Relaxed point defects in MgB2 (P6/mmm)

Each is one defect in a periodic cell, named by the atoms that it adds and removes. Nearby atoms may have rearranged, and its site needn't be the most stable one. Unless it was free, the lattice is the bulk crystal's, which may come from another functional.

Be in place of one B atom (B47BeMg24), relaxed in r2SCAN:
72
Lattice="6.1355 0 -7.0274 -3.0677 5.3135 -7.0274 3.0677 5.3135 7.0274" pbc="T T T"
Mg 3.074 5.297 -10.526
B 3.075 3.547 -8.783
B 1.534 4.428 -8.783
B 4.604 4.429 -8.783
B 1.54 6.201 -8.782
B 4.612 6.204 -8.782
B 3.068 7.085 -8.794
Mg 4.591 2.67 -7.04
Mg 0.015 5.307 -7.042
Mg 3.07 5.318 -7.037
Mg 4.605 7.971 -7.038
B 4.49 0.821 -5.269
B 3.067 1.78 -5.27
Be 6.145 1.776 -5.269
B 0.018 3.531 -5.268
B 3.057 3.551 -5.269
B 6.132 3.667 -5.269
B -1.524 4.418 -5.27
B 1.535 4.432 -5.27
B 4.597 4.441 -5.269
B -1.428 6.133 -5.27
B 1.551 6.193 -5.271
B 4.601 6.22 -5.271
B 0.013 7.09 -5.269
B 3.072 7.089 -5.271
B 6.14 7.083 -5.269
B 3.052 8.849 -5.27
B 6.138 8.842 -5.269
B 4.609 9.736 -5.269
Mg -1.529 2.656 -3.501
Mg 1.536 2.659 -3.501
Mg 4.591 2.67 -3.499
Mg 0.015 5.309 -3.497
Mg 3.069 5.319 -3.502
Mg 6.138 5.329 -3.497
Mg -1.514 7.982 -3.497
Mg 1.539 7.972 -3.501
Mg 4.604 7.97 -3.501
Mg 3.059 10.62 -3.494
B 1.543 0.887 -1.757
B 3.068 1.769 -1.756
B 0.009 3.549 -1.757
B 3.075 3.547 -1.756
B 6.141 3.549 -1.754
B 1.533 4.428 -1.756
B 4.602 4.428 -1.756
B 7.667 4.429 -1.755
B 1.542 6.204 -1.756
B 4.608 6.204 -1.756
B 7.674 6.204 -1.756
B 0 7.084 -1.755
B 3.068 7.085 -1.756
B 6.136 7.084 -1.755
B 0.008 8.86 -1.755
B 3.075 8.858 -1.755
B 1.535 9.742 -1.755
B 0 1.771 -1.745
Mg 1.554 2.668 -0.014
Mg 4.606 2.659 -0.011
Mg 0.004 5.329 -0.014
Mg 3.072 5.317 -0.01
Mg 6.125 5.309 -0.018
Mg 1.539 7.969 -0.009
Mg 4.603 7.973 -0.01
Mg 0.006 10.611 -0.013
B 3.08 3.549 1.758
B 1.545 4.436 1.758
B 4.61 4.433 1.758
B 1.537 6.217 1.759
B 4.588 6.189 1.759
B 3.074 7.086 1.761
Mg 3.072 5.316 3.527
